Relaxed surfaces of Ba4Ti2O9 (P4/mmm)

Miller indices refer to the conventional cell with roughly a = 4.0 Å, c = 14.4 Å. A slab's termination, or an adsorbate's site, needn't be the most stable one. Unless it was free, the lattice is the bulk crystal's, which may come from another functional.

A (001) slab (4 Ba, 9 O and 2 Ti atoms), relaxed in r2SCAN+rVV10+U with the first 7 atoms held:
15
Lattice="3.9581 0 0 0 3.9581 0 0 0 27.7051" pbc="T T F"
O 0 0 11.79
Ba 1.979 1.979 11.9
Ti 0 0 13.756
O 1.979 0 13.781
O 0 1.979 13.781
O 0 0 15.798
Ba 1.979 1.979 15.798
O 1.979 1.979 7.899
Ba 0 0 8.78
O 1.979 1.979 9.378
Ti 0 0 17.849
O 1.979 0 17.837
O 0 1.979 17.837
Ba 1.979 1.979 19.735
O 0 0 19.765

A (211) slab (24 Ba, 54 O and 12 Ti atoms), relaxed in r2SCAN+rVV10+U with the first 33 atoms held:
90
Lattice="8.8506 0 0 -3.5403 14.4422 0 0 0 26.2006" pbc="T T F"
O 5.31 12.983 11.274
O 7.081 4.628 11.414
Ba 0.885 11.116 11.504
O 2.655 2.652 11.658
Ti 7.081 2.677 11.654
O 0.885 8.598 11.815
O 7.081 0.651 11.905
O 0.885 7.146 11.994
O -0.885 13.092 12.152
Ti 3.54 13.067 12.155
Ba 0.885 4.628 12.305
O 3.54 11.116 12.396
O 5.31 2.761 12.536
Ba 0.885 0.759 12.783
Ba 3.54 7.98 12.783
O 1.77 13.2 13.03
O 3.54 4.845 13.17
Ba -2.655 11.333 13.261
Ti 3.54 2.894 13.411
O 7.966 2.869 13.414
O 6.195 8.814 13.572
O 3.54 0.868 13.662
O 6.195 7.363 13.751
Ti 0 13.284 13.912
O 4.425 13.309 13.909
Ba 6.195 4.845 14.062
O 0 11.333 14.153
O 1.77 2.978 14.293
Ba 6.195 0.976 14.54
Ba 0 8.197 14.54
O -1.77 13.417 14.787
O 0 5.062 14.927
Ba 2.655 11.55 15.018
O 5.87 3.265 7.284
O 5.566 0.172 7.981
O 1.872 11.343 8.01
Ba -0.834 10.706 8.109
O 0.699 2.379 8.245
Ti 5.182 2.044 8.271
Ba -0.976 4.285 8.694
O -0.433 8.289 8.694
O -2.7 12.513 8.718
Ti 1.667 12.93 8.735
O -0.668 6.846 8.853
O 3.533 2.411 8.977
Ba 8.153 0.402 9.133
Ba 1.809 7.147 9.413
O 0.016 12.78 9.459
Ti 1.706 2.631 9.664
O 1.733 4.528 9.719
O 6.17 2.364 9.821
Ba 4.464 10.89 9.769
O 1.735 0.378 10.131
O 4.22 8.429 10.316
O 2.706 12.876 10.256
Ti -1.85 12.99 10.289
O 4.366 6.988 10.535
O -1.718 10.712 10.547
Ba 4.399 4.45 10.606
O -0.051 2.55 10.765
Ba -1.794 7.922 10.934
Ba 4.303 0.609 11.129
Ti 0.093 3.061 15.198
O 4.326 3.1 15.259
O 2.667 9.011 15.417
O -0.033 1.166 15.453
O 0.865 13.546 15.665
Ba 2.695 5.019 15.803
Ti 5.254 13.414 15.832
O 2.647 7.609 15.86
O 5.313 11.549 15.884
O 7.093 3.212 16.001
Ba 5.43 8.124 16.16
Ba 2.648 1.139 16.385
O 5.323 5.369 16.63
O 3.514 13.706 16.654
O -0.912 9.252 16.833
O 0.861 3.33 16.95
Ba -1.09 11.892 16.949
Ti 5.572 3.278 16.992
O -0.745 7.809 17.091
O 5.356 1.397 17.218
Ti 1.638 13.592 17.341
O -2.701 13.844 17.355
Ba -0.876 5.256 17.49
O 1.656 11.637 17.507
Ba 1.52 9.285 17.787
Ba 8.008 1.349 17.998
O 0.25 13.855 18.339
O 6.425 3.579 18.534

A (211) slab (24 Ba, 54 O and 12 Ti atoms), relaxed in r2SCAN+rVV10+U with the first 32 atoms held:
90
Lattice="8.8506 0 0 -3.5403 14.4422 0 0 0 26.3407" pbc="T T F"
Ba 0.885 0.759 11.414
Ba 3.54 7.98 11.414
O 1.77 13.2 11.661
O 3.54 4.845 11.801
Ba -2.655 11.333 11.891
Ti 3.54 2.894 12.042
O 7.966 2.869 12.045
O 6.195 8.814 12.202
O 3.54 0.868 12.292
O 6.195 7.363 12.382
Ti 0 13.284 12.542
O 4.425 13.309 12.539
Ba 6.195 4.845 12.693
O 0 11.333 12.783
O 1.77 2.978 12.923
Ba 6.195 0.976 13.17
Ba 0 8.197 13.17
O -1.77 13.417 13.418
O 0 5.062 13.558
Ba 2.655 11.55 13.648
Ti 0 3.111 13.798
O 4.425 3.086 13.802
O 0 1.085 14.049
O 2.655 9.031 13.959
O 2.655 7.58 14.138
O 0.885 13.526 14.296
Ti 5.31 13.501 14.299
Ba 2.655 5.062 14.449
O 5.31 11.55 14.54
O 7.081 3.195 14.68
Ba 2.655 1.193 14.927
Ba 5.31 8.414 14.927
O 2.456 3.377 7.575
Ba 7.766 0.418 8.02
O -0.107 12.817 8.193
O 1.611 0.434 8.446
O 6.127 2.394 8.606
Ba 4.48 10.796 8.593
Ti 1.685 2.281 8.67
Ba 4.417 4.424 9.018
O 2.765 12.869 9.016
O 4.717 8.387 9.092
Ti -1.614 12.846 9.062
O -1.912 10.993 9.188
O -0.028 2.634 9.272
O 4.68 6.944 9.325
Ba 4.493 0.472 9.605
O 5.289 13.063 9.729
Ba -1.746 7.634 9.832
Ba 0.918 11.132 10.037
O 7.025 4.688 10.114
O 2.65 2.617 10.22
Ti 6.994 2.821 10.158
O 7.099 0.634 10.484
O 0.793 8.649 10.692
Ti 3.544 13.1 10.712
O -0.9 13.135 10.759
O 0.821 7.199 10.888
O 3.586 11.087 10.941
Ba 0.833 4.685 10.979
O 5.264 2.773 11.14
O 3.597 13.62 15.157
Ba -0.765 11.61 15.321
O 5.343 5.878 15.4
O -0.664 8.395 15.544
O 0.846 3.347 15.628
Ti 5.403 3.063 15.7
O 5.37 1.305 15.846
Ba -0.993 5.461 16.052
O -2.618 13.724 16.096
O 1.775 11.712 16.232
Ti 1.764 13.642 16.296
O 3.555 3.467 16.561
Ba 1.893 8.498 16.61
O 1.846 5.763 17.042
O -0.886 8.316 16.987
O -0.019 13.867 16.99
Ti 1.777 3.894 17.14
Ba 4.281 11.989 17.114
Ba 8.009 1.412 17.216
O 6.272 3.716 17.177
O 4.39 9.452 17.318
O 4.471 8.035 17.682
Ti -1.699 13.469 17.701
O 2.78 13.888 17.713
Ba 4.584 5.519 17.758
O -1.934 11.612 17.929
O 0.888 3.251 18.435
Ba -2.289 9.411 18.704
O -2.664 14.416 18.746

A (312) slab (36 Ba, 81 O and 18 Ti atoms), relaxed in r2SCAN+rVV10+U with the first 51 atoms held:
135
Lattice="12.5167 0 0 5.0067 14.5502 0 0 0 27.5865" pbc="T T F"
O 15.02 11.464 11.745
Ba 8.762 11.572 11.726
Ti 6.258 3.088 11.937
O 6.884 13.533 12.019
O 13.143 13.533 12.019
O 8.762 9.072 12.163
O 6.258 1.077 12.288
Ba 12.517 1.077 12.288
Ba 15.02 8.352 12.288
O 8.762 7.632 12.414
O 4.381 3.171 12.558
O 10.639 3.171 12.558
Ti 11.265 13.616 12.64
O 2.503 5.24 12.832
Ba 8.762 5.132 12.851
O 11.265 11.679 12.978
Ba 5.007 11.787 12.959
Ti 2.503 3.303 13.17
O 9.388 13.748 13.252
O 15.646 13.748 13.252
O 5.007 9.287 13.396
O 2.503 1.292 13.521
Ba 8.762 1.292 13.521
Ba 11.265 8.567 13.521
O 5.007 7.847 13.647
O 6.884 3.386 13.791
O 13.143 3.386 13.791
Ti 7.51 13.831 13.873
Ba 5.007 5.347 14.084
O 11.265 5.455 14.065
O 7.51 11.895 14.211
Ba 13.768 12.002 14.192
Ti 11.265 3.519 14.403
O 5.633 13.964 14.485
O 11.891 13.964 14.485
O 13.768 9.503 14.629
Ba 5.007 1.507 14.754
O 11.265 1.507 14.754
Ba 7.51 8.783 14.754
O 13.768 8.062 14.88
O 3.129 3.602 15.024
O 9.388 3.602 15.024
Ti 16.272 14.046 15.106
Ba 13.768 5.563 15.317
O 7.51 5.67 15.298
O 16.272 12.11 15.444
Ba 10.013 12.218 15.425
Ti 7.51 3.734 15.636
O 8.136 14.179 15.718
O 14.394 14.179 15.718
O 10.013 9.718 15.862
O 5.643 3.386 7.418
O 5.36 0.327 8.193
Ba 7.549 10.893 8.156
O 5.544 12.72 8.344
Ti 4.849 2.186 8.359
O 10.217 11.612 8.396
Ba 11.197 0.451 8.646
O 3.068 2.43 8.767
O 9.332 2.476 8.916
O 7.941 8.516 8.883
Ba 7.487 4.478 9.01
Ti 9.893 13.241 8.979
O 7.729 7.076 9.111
O 13.821 4.469 9.27
Ba 16.287 11.105 9.393
O 8.155 13.136 9.446
Ti 1.294 2.755 9.573
O 14.411 13.061 9.559
O 1.133 0.587 9.704
Ba 7.637 0.688 9.875
O 5.595 2.588 10.006
O 11.907 2.661 9.987
Ba 10.082 7.503 9.969
Ti 6.162 13.267 9.972
O 3.846 8.749 10.088
Ba 3.725 4.866 10.352
O 9.969 4.858 10.382
O 3.917 7.33 10.401
O 6.373 11.168 10.412
Ti 10.03 2.981 10.515
Ba 12.578 11.354 10.507
O 10.692 13.301 10.651
O 16.912 13.272 10.755
O 10.06 0.782 11.004
Ba 6.289 8.258 10.997
Ba 3.666 0.874 11.153
O 12.277 8.931 11.153
O 1.892 2.888 11.322
O 8.107 2.924 11.283
Ti 15.015 13.418 11.364
O 6.234 4.9 11.459
O 12.417 7.509 11.47
Ba 12.502 4.971 11.606
Ba 3.662 8.738 15.913
Ba 1.296 1.673 15.967
O 7.446 1.782 15.998
O 5.593 3.832 16.231
O 9.669 8.358 16.327
O 11.818 3.795 16.447
O 3.805 6.234 16.509
Ti 12.428 14.182 16.507
Ba 6.161 12.283 16.583
O 12.504 12.317 16.648
Ba 10.17 5.775 16.699
O 16.945 14.344 16.946
Ti 3.828 3.782 17.069
Ba 12.702 9.236 17.058
O 10.562 14.426 17.066
Ba 9.923 1.84 17.274
O 3.838 1.927 17.33
O 6.383 9.489 17.268
O 12.624 6.921 17.359
O 1.919 4.075 17.511
O 8.062 4.052 17.477
Ti 8.643 14.312 17.488
Ba 6.181 6.029 17.631
O 8.723 12.421 17.752
O 15.14 10.141 18.042
Ba 14.851 12.727 17.977
O 8.088 0.144 18.106
Ti 12.741 3.657 18.139
Ba 8.869 10.06 18.246
O 7.025 14.504 18.269
Ba 6.343 2.151 18.375
O 12.606 1.907 18.546
O 6.696 8.742 18.53
O 15.263 8.747 18.512
O 4.507 4.386 18.626
Ti 17.477 14.472 18.737
Ba 14.571 6.266 18.84
O 5.074 12.501 18.938
O 12.384 4.776 19.39
O 10.92 0.041 19.485
Ba 4.749 10.199 19.482

A (310) slab (36 Ba, 81 O and 18 Ti atoms), relaxed in r2SCAN+rVV10+U with the first 49 atoms held:
135
Lattice="12.5167 0 0 0 14.3333 0 0 0 27.065" pbc="T T F"
O 3.129 2.017 11.655
O 9.388 2.017 11.655
O 3.129 12.317 11.655
O 9.388 12.317 11.655
O 1.252 0 12.281
Ba 7.51 0 12.281
Ti 1.252 2.042 12.281
Ba 7.51 3.898 12.281
O 1.252 4.007 12.281
O 7.51 6.436 12.281
Ba 1.252 7.167 12.281
O 7.51 7.898 12.281
O 1.252 10.326 12.281
Ba 7.51 10.435 12.281
Ti 1.252 12.292 12.281
O 5.633 2.017 12.907
O 11.891 2.017 12.907
O 5.633 12.317 12.907
O 11.891 12.317 12.907
Ba 3.755 0 13.533
O 10.013 0 13.533
Ti 10.013 2.042 13.533
Ba 3.755 3.898 13.533
O 10.013 4.007 13.533
O 3.755 6.436 13.533
Ba 10.013 7.167 13.533
O 3.755 7.898 13.533
O 10.013 10.326 13.533
Ba 3.755 10.435 13.533
Ti 10.013 12.292 13.533
O 1.878 2.017 14.158
O 8.136 2.017 14.158
O 1.878 12.317 14.158
O 8.136 12.317 14.158
Ba 0 0 14.784
O 6.258 0 14.784
Ti 6.258 2.042 14.784
Ba 0 3.898 14.784
O 6.258 4.007 14.784
O 0 6.436 14.784
Ba 6.258 7.167 14.784
O 0 7.898 14.784
O 6.258 10.326 14.784
Ba 0 10.435 14.784
Ti 6.258 12.292 14.784
O 4.381 2.017 15.41
O 10.639 2.017 15.41
O 4.381 12.317 15.41
O 10.639 12.317 15.41
O 1.131 1.835 7.729
O 1.103 12.572 7.735
O 7.883 2.082 7.964
Ba 6.257 0.107 8.589
Ti 12.416 2.605 8.648
Ba 6.279 3.928 8.566
Ba 6.3 10.339 8.743
Ti 12.409 11.794 8.671
O 0.101 4.441 8.752
Ba 0.207 7.164 8.84
O 0.09 9.953 8.762
O 10.642 2.068 9.034
O 6.32 6.414 8.952
O 6.494 7.865 8.984
O 4.425 2.003 9.147
O 4.424 12.295 9.146
O 10.637 12.364 9.068
Ba 2.38 0.035 9.386
Ti 8.77 2.118 9.493
O 8.654 10.527 9.623
O 8.699 14.285 9.663
Ba 2.583 3.891 9.792
O 8.642 4.07 9.796
Ba 2.582 10.46 9.784
Ba 8.646 6.821 9.907
Ti 8.885 12.378 9.876
O 2.427 6.444 10.034
O 2.42 7.912 10.023
O 6.902 12.383 10.25
O 6.859 1.987 10.416
O 0.582 2.069 10.356
O 0.589 12.284 10.37
Ti 4.958 12.398 10.929
Ba 11.239 0.08 10.972
Ti 5.01 2.064 10.952
O 5.004 4.004 10.974
Ba 4.943 7.24 11.031
O 5.048 10.257 10.955
O 4.993 14.3 10.973
Ba 11.159 3.934 11.121
O 11.271 6.42 11.135
O 11.224 7.873 11.101
Ba 11.217 10.346 11.118
Ba 8.81 3.988 15.947
O 8.756 7.913 15.93
Ba 8.868 10.399 15.944
O 8.803 6.461 15.964
Ba 2.567 7.093 16.034
O 2.517 0.033 16.092
Ti 2.552 1.936 16.136
O 2.462 4.076 16.11
O 2.506 10.329 16.091
Ti 2.5 12.269 16.113
Ba 8.787 14.253 16.093
O 0.651 12.346 16.649
O 6.921 2.05 16.695
O 6.928 12.264 16.709
O 0.608 1.95 16.815
O 5.09 6.422 17.042
O 5.083 7.889 17.031
Ti 11.142 1.956 17.189
Ba 11.38 7.513 17.158
Ba 4.928 3.873 17.281
O 11.385 10.263 17.269
Ba 4.927 10.442 17.273
O 11.327 0.048 17.402
O 11.373 3.807 17.442
Ti 11.257 12.215 17.572
Ba 5.13 14.298 17.679
O 3.086 2.039 17.919
O 3.085 12.331 17.918
O 9.389 1.969 17.997
O 9.385 12.265 18.031
O 1.017 6.468 18.081
O 1.19 7.919 18.114
Ba 7.303 7.169 18.225
Ba 1.21 3.994 18.322
O 7.42 4.381 18.303
O 7.409 9.892 18.313
Ti 7.618 2.539 18.394
Ti 7.611 11.728 18.417
Ba 1.231 10.405 18.499
Ba 1.253 14.226 18.476
O 12.143 12.252 19.101
O 6.407 1.761 19.33
O 6.379 12.498 19.336

A (311) slab (36 Ba, 81 O and 18 Ti atoms), relaxed in r2SCAN+rVV10+U with the first 52 atoms held:
135
Lattice="12.5167 0 0 -3.755 14.3878 0 0 0 26.9105" pbc="T T F"
O 2.503 10.94 11.43
Ba 8.762 11.049 11.42
O 4.381 2.608 11.529
O 10.639 2.608 11.529
O 8.762 8.521 11.641
Ba 2.503 7.793 11.704
O 8.762 7.064 11.768
O 0.626 12.978 11.88
O 6.884 12.978 11.88
Ba 8.762 4.537 11.989
O 2.503 4.646 11.979
Ti 2.503 2.687 12.15
O 2.503 0.653 12.328
Ba 8.762 0.653 12.328
Ti -1.252 13.007 12.505
O -1.252 11.049 12.676
Ba 5.007 11.158 12.667
O 0.626 2.717 12.776
O 6.884 2.717 12.776
O 5.007 8.63 12.888
O 5.007 7.173 13.015
Ba -1.252 7.902 12.951
O -3.129 13.087 13.127
O 3.129 13.087 13.127
Ba 5.007 4.646 13.236
O 11.265 4.754 13.226
Ti 11.265 2.796 13.397
Ba 5.007 0.762 13.575
O 11.265 0.762 13.575
Ti 7.51 13.116 13.752
O 7.51 11.158 13.923
Ba 1.252 11.267 13.914
O 3.129 2.826 14.023
O 9.388 2.826 14.023
O 1.252 8.739 14.135
Ba 7.51 8.011 14.198
O 1.252 7.282 14.262
O -0.626 13.196 14.374
O 5.633 13.196 14.374
Ba 1.252 4.755 14.483
O 7.51 4.863 14.473
Ti 7.51 2.905 14.644
Ba 1.252 0.871 14.822
O 7.51 0.871 14.822
Ti 3.755 13.225 14.999
O 3.755 11.267 15.17
Ba -2.503 11.376 15.161
O -0.626 2.934 15.27
O 5.633 2.934 15.27
Ba 3.755 8.119 15.445
O 10.013 8.848 15.382
O 10.013 7.391 15.509
O 2.327 1.951 7.632
O -1.335 12.995 7.915
O 5.383 12.649 8.208
Ba 1.362 7.041 8.255
O 1.347 4.658 8.429
O 7.553 8.299 8.425
Ti 1.146 2.797 8.529
Ba 7.56 4.379 8.46
O 7.63 6.825 8.47
Ba 7.512 0.243 8.654
Ti -2.561 12.276 8.878
O 11.892 2.318 8.956
O 5.677 2.412 9.029
Ba 3.878 10.833 8.961
O -2.304 10.476 9.113
O 9.929 4.23 9.336
Ba 9.822 7.918 9.251
O 3.455 8.294 9.28
O 8.171 12.781 9.266
O 1.95 12.75 9.376
Ba 3.69 0.394 9.489
Ba 3.875 4.281 9.528
O 3.591 6.84 9.464
O 9.945 0.508 9.725
Ti 6.296 12.713 9.74
Ti 10.129 2.4 9.764
O 8.158 2.442 10.138
O 1.852 2.514 10.247
O 6.134 10.88 10.196
Ba 0.115 11.003 10.165
O 0.119 8.442 10.323
Ba 6.161 7.762 10.403
O 0.032 7.004 10.584
O -1.886 12.87 10.575
O 6.283 4.545 10.675
O 4.352 12.928 10.651
Ti 6.231 2.488 10.818
Ba -0.063 4.514 10.855
O 6.241 0.567 11.025
Ba -0.032 0.469 11.055
Ti 2.532 12.884 11.184
Ba 10.108 4.875 15.72
O 1.888 13.267 15.693
O 8.125 13.283 15.666
O 3.707 5.004 15.767
Ti 3.696 3.109 15.959
O 3.781 0.926 16.125
Ba 10.079 1.098 16.08
Ti 0.051 13.485 16.328
Ba 6.271 11.396 16.371
O 1.88 2.974 16.471
O 8.147 3.051 16.523
O 6.341 7.411 16.512
Ba 0.123 8.332 16.509
O 6.449 8.871 16.452
O -0.096 11.107 16.572
O 0.13 5.116 16.95
O 4.433 13.414 16.902
Ba 6.177 4.909 17.047
O -1.844 13.452 17.006
Ti -0.046 3.297 17.419
O 2.371 9.106 17.426
Ti 8.666 13.452 17.415
O 0.064 0.915 17.524
Ba 6.222 1.24 17.491
O 2.373 7.65 17.607
O 4.251 3.148 17.746
Ba 8.574 7.781 17.738
O 10.662 3.231 17.823
O 9.024 11.598 17.82
Ba 2.565 11.655 17.751
O 8.724 5.353 17.98
O 0.59 13.459 18.126
Ba 2.408 5.197 18.185
O 6.921 13.309 18.205
Ti 8.703 3.401 18.283
Ba 2.457 1.346 18.514
O 8.754 1.273 18.59
Ti 5.167 13.851 18.592
Ba -1.176 11.658 18.674
O 0.896 3.341 18.942
O 7.124 3.393 19.019
O 4.103 12.844 19.531

A (110) slab (16 Ba, 36 O and 8 Ti atoms), relaxed in r2SCAN+rVV10+U with the first 26 atoms held:
60
Lattice="5.5976 0 0 0 14.3333 0 0 0 26.9953" pbc="T T F"
O 0 0 12.098
Ba 2.799 0 12.098
Ti 0 2.042 12.098
Ba 2.799 3.898 12.098
O 0 4.007 12.098
O 2.799 6.436 12.098
Ba 0 7.167 12.098
O 2.799 7.898 12.098
O 0 10.326 12.098
Ba 2.799 10.435 12.098
Ti 0 12.292 12.098
O 1.399 2.017 13.498
O 4.198 2.017 13.498
O 1.399 12.317 13.498
O 4.198 12.317 13.498
Ba 0 0 14.897
O 2.799 0 14.897
Ti 2.799 2.042 14.897
Ba 0 3.898 14.897
O 2.799 4.007 14.897
O 0 6.436 14.897
Ba 2.799 7.167 14.897
O 0 7.898 14.897
O 2.799 10.326 14.897
Ba 0 10.435 14.897
Ti 2.799 12.292 14.897
O 1.268 2.05 8.108
O 4.329 12.283 8.108
Ba 0 0 9.214
O 2.799 0 9.229
Ti 2.563 2.028 9.305
O 2.906 3.936 9.307
Ba 5.558 3.931 9.286
Ba 0.039 10.403 9.286
O 2.692 10.397 9.307
Ti 3.035 12.305 9.305
Ba 2.799 7.167 9.478
O 5.576 6.436 9.585
O 0.021 7.897 9.585
O 4.336 1.973 10.598
O 1.262 12.361 10.598
O 1.467 2.025 10.781
O 4.13 12.309 10.781
O 4.266 2.025 16.214
O 1.331 12.309 16.214
O 1.537 1.973 16.397
O 4.06 12.361 16.397
O 2.778 6.436 17.41
O 2.82 7.897 17.41
Ba 0 7.167 17.517
Ti 5.361 2.028 17.69
O 0.107 3.936 17.688
Ba 2.759 3.931 17.709
Ba 2.838 10.403 17.709
O 5.49 10.397 17.688
Ti 0.236 12.305 17.69
O 0 0 17.767
Ba 2.799 0 17.781
O 4.067 2.05 18.887
O 1.531 12.283 18.887

A (111) slab (32 Ba, 72 O and 16 Ti atoms), relaxed in r2SCAN+rVV10+U with the first 38 atoms held:
120
Lattice="11.1953 0 0 2.7988 14.604 0 0 0 26.7877" pbc="T T F"
Ti 2.799 11.527 11.629
Ti 8.396 11.527 11.629
O 2.799 13.531 12.02
Ba 5.598 13.531 12.02
O 8.396 13.531 12.02
Ba 11.195 13.531 12.02
Ti 5.598 0.931 12.412
Ti 11.195 0.931 12.412
Ba 2.799 2.753 12.767
Ba 8.396 2.753 12.767
O 5.598 2.86 12.788
O 11.195 2.86 12.788
O 4.198 11.284 13.007
O 6.997 11.284 13.007
O 9.796 11.284 13.007
O 12.595 11.284 13.007
O 2.799 5.243 13.254
O 8.396 5.243 13.254
Ba 5.598 5.961 13.394
Ba 11.195 5.961 13.394
O 2.799 6.679 13.534
O 8.396 6.679 13.534
O 1.399 0.638 13.78
O 4.198 0.638 13.78
O 6.997 0.638 13.78
O 9.796 0.638 13.78
O 5.598 9.062 13.999
O 11.195 9.062 13.999
Ba 2.799 9.169 14.02
Ba 8.396 9.169 14.02
Ti 5.598 10.991 14.376
Ti 11.195 10.991 14.376
Ba 2.799 12.995 14.767
O 5.598 12.995 14.767
Ba 8.396 12.995 14.767
O 11.195 12.995 14.767
Ti 2.799 0.395 15.159
Ti 8.396 0.395 15.159
O 5.598 10.903 7.877
Ba 11.196 7.369 8.095
O 11.202 13.268 8.12
O 11.203 10.097 8.267
O 1.376 1.737 8.422
O 4.223 1.726 8.417
O 7.039 1.782 8.492
O 9.758 1.791 8.496
Ba 2.941 9.944 8.501
Ba 8.259 9.954 8.497
O 2.338 7.637 8.623
O 8.871 7.655 8.625
Ti 11.199 11.789 9.012
O 5.593 13.981 9.001
Ba 13.884 14.298 9.049
Ti 5.597 12.181 9.116
Ba 8.508 14.297 9.053
Ti 2.803 1.602 9.484
Ti 8.395 1.934 9.646
Ba 5.504 3.39 9.884
Ba 11.291 3.354 9.947
O 2.806 3.417 10.187
O 8.39 3.665 10.245
O 4.167 11.79 10.189
O 7.029 11.794 10.189
O 9.745 11.839 10.155
O 12.649 11.84 10.158
O 11.226 5.793 10.486
Ba 2.869 6.336 10.634
Ba 8.312 6.341 10.637
O 5.575 5.742 10.77
O 11.219 7.17 10.934
O 7.034 1.123 11.035
O 9.762 1.127 11.038
O 5.574 7.17 11.028
O 1.362 1.102 11.065
O 4.236 1.099 11.06
O 2.815 9.691 11.212
O 8.378 9.692 11.214
Ba 5.597 9.589 11.404
Ba 11.195 9.568 11.372
Ba 11.196 2.333 15.384
Ba 5.598 2.354 15.416
O 2.783 2.231 15.575
O 8.415 2.23 15.574
O 4.235 10.82 15.723
O 7.031 10.795 15.75
O 12.557 10.823 15.728
O 11.219 4.752 15.76
O 9.759 10.799 15.752
O 5.574 4.752 15.854
O 11.218 6.18 16.017
Ba 2.729 5.586 16.154
Ba 8.481 5.581 16.15
O 5.567 6.129 16.302
O 8.403 8.257 16.543
O 1.43 0.132 16.598
O 4.144 0.082 16.63
O 7.048 0.083 16.632
O 9.764 0.128 16.599
O 2.792 8.505 16.601
Ba 5.502 8.568 16.84
Ba 11.289 8.532 16.904
Ti 8.398 9.988 17.142
Ti 2.795 10.32 17.304
Ba 5.708 12.228 17.739
Ba 11.084 12.229 17.735
Ti 2.8 14.345 17.672
Ti 5.594 0.133 17.776
O 2.803 12.545 17.787
O 3.26 4.285 18.165
O 7.922 4.267 18.162
Ba 2.657 1.978 18.287
Ba 8.534 1.968 18.291
O 7.035 10.131 18.292
O 9.754 10.14 18.295
O 4.221 10.185 18.366
O 12.569 10.196 18.371
O 5.59 1.825 18.521
Ba 5.596 4.553 18.693
O 8.39 13.258 18.667
O 11.195 1.019 18.911

A (321) slab (40 Ba, 90 O and 20 Ti atoms), relaxed in r2SCAN+rVV10+U with the first 63 atoms held:
150
Lattice="14.2712 0 0 5.4889 14.3752 0 0 0 28.1484" pbc="T T F"
O 12.625 5.956 11.829
O 12.625 7.414 11.941
O 15.369 13.872 11.885
O 2.744 1.508 12.039
Ti 9.88 1.533 12.041
Ba 12.625 9.944 12.135
O 9.88 3.493 12.191
O 5.489 11.82 12.278
Ba 9.88 6.643 12.432
Ba 12.625 13.83 12.432
O 14.271 1.466 12.586
Ba 7.136 3.342 12.73
O 9.88 9.793 12.674
Ti 9.88 11.753 12.824
O 17.016 11.778 12.826
O 7.136 5.872 12.924
O 7.136 7.33 13.035
O 9.88 13.788 12.98
Ti 4.391 1.449 13.136
O 11.527 1.424 13.134
Ba 7.136 9.86 13.229
O 4.391 3.409 13.286
O 14.271 11.736 13.373
Ba 4.391 6.559 13.527
Ba 7.136 13.746 13.527
O 8.782 1.382 13.681
Ba 1.647 3.258 13.825
O 4.391 9.709 13.768
O 11.527 11.694 13.92
Ti 18.662 11.669 13.918
O 15.918 5.788 14.018
O 15.918 7.246 14.13
O 18.662 13.705 14.074
O 6.038 1.34 14.228
Ti 13.173 1.365 14.23
Ba 15.918 9.776 14.324
O 13.173 3.325 14.38
O 8.782 11.652 14.467
Ba 13.173 6.475 14.621
Ba 15.918 13.663 14.621
O 3.293 1.298 14.775
Ba 10.429 3.174 14.919
O 13.173 9.625 14.863
O 6.038 11.61 15.015
Ti 13.173 11.585 15.013
O 10.429 5.704 15.113
O 10.429 7.162 15.225
O 13.173 13.621 15.169
O 0.549 1.256 15.323
Ti 7.685 1.281 15.325
Ba 10.429 9.692 15.418
O 7.685 3.241 15.475
O 17.565 11.568 15.562
Ba 7.685 6.391 15.716
Ba 10.429 13.579 15.716
O 12.076 1.214 15.87
Ba 4.94 3.09 16.014
O 7.685 9.541 15.957
Ti 7.685 11.501 16.107
O 14.82 11.526 16.109
O 4.94 5.62 16.208
O 4.94 7.078 16.319
O 7.685 13.537 16.263
O 17.152 11.072 7.548
O 11.524 3.023 8.135
O 13.439 11.88 8.065
O 17.264 14.21 8.218
Ba 15.012 9.947 8.649
O 10.62 12.017 8.594
Ti 17.641 12.345 8.579
O 6.553 0.627 8.78
Ti 12.118 1.565 8.897
Ba 14.575 13.946 8.968
O 7.718 11.986 9.096
O 14.474 7.525 9.238
Ba 12.16 7.204 9.254
Ti 12.163 11.561 9.308
Ba 9.402 3.706 9.431
O 12.109 9.73 9.481
O 4.885 12.017 9.549
O 6.597 3.65 9.69
O 13.673 1.71 9.847
Ba 9.307 10.094 9.825
O 9.239 6.096 9.943
Ti 6.629 1.86 9.994
O 16.423 12.083 9.98
Ba 9.379 13.768 10.027
O 9.27 7.55 10.067
O 10.943 1.616 10.343
Ba 6.618 7.083 10.364
Ti 6.638 11.788 10.426
O 6.598 9.86 10.546
Ba 3.766 3.642 10.66
O 13.699 12.04 10.671
O 6.686 14.115 10.683
O 8.27 1.594 10.828
Ti 1.002 1.532 11.046
O 15.528 3.431 10.953
O 4.045 6.059 10.954
O 3.993 7.505 11.107
Ba 3.898 10.021 11.085
O 11.03 11.925 11.206
Ba 15.468 6.844 11.259
O 5.412 1.551 11.358
Ba 18.146 13.834 11.442
O 15.406 9.957 11.495
Ba 12.688 3.485 11.684
Ti 15.309 11.828 11.681
O 8.261 11.868 11.727
O 9.281 1.168 16.374
Ti 2.198 1.229 16.492
O 2.195 3.176 16.579
Ba 4.935 9.653 16.601
O 12.181 11.418 16.788
O 6.58 1.096 16.943
Ba 16.392 6.19 16.857
O 13.59 5.518 17.038
Ba 19.215 13.533 17.033
O 16.242 9.551 17.111
Ba 13.705 2.938 17.16
O 13.466 6.966 17.206
O 9.404 11.409 17.219
Ti 16.624 11.498 17.155
O 3.876 1.028 17.448
O 16.347 13.371 17.41
Ba 13.798 9.4 17.508
O 10.953 3.228 17.564
Ti 11.006 1.204 17.731
Ba 10.97 5.75 17.778
O 6.836 11.34 17.784
O 1.256 1.07 18.084
O 8.285 5.499 18.098
Ba 13.733 13.663 18.089
O 8.316 6.957 18.239
O 18.005 11.303 18.232
Ti 10.958 11.49 18.165
Ba 8.234 2.916 18.311
O 12.603 1.056 18.505
Ba 8.325 9.415 18.572
O 5.38 3.158 18.676
Ba 5.462 5.697 18.841
O 10.923 13.15 18.816
Ti 5.417 1.256 18.877
O 3.13 5.497 18.915
O 9.82 1.072 19.045
O 10.911 9.899 18.993
Ba 8.217 13.527 18.98
Ba 2.707 3.055 19.281
O 6.997 1.042 19.623
O 4.075 1.074 20.097
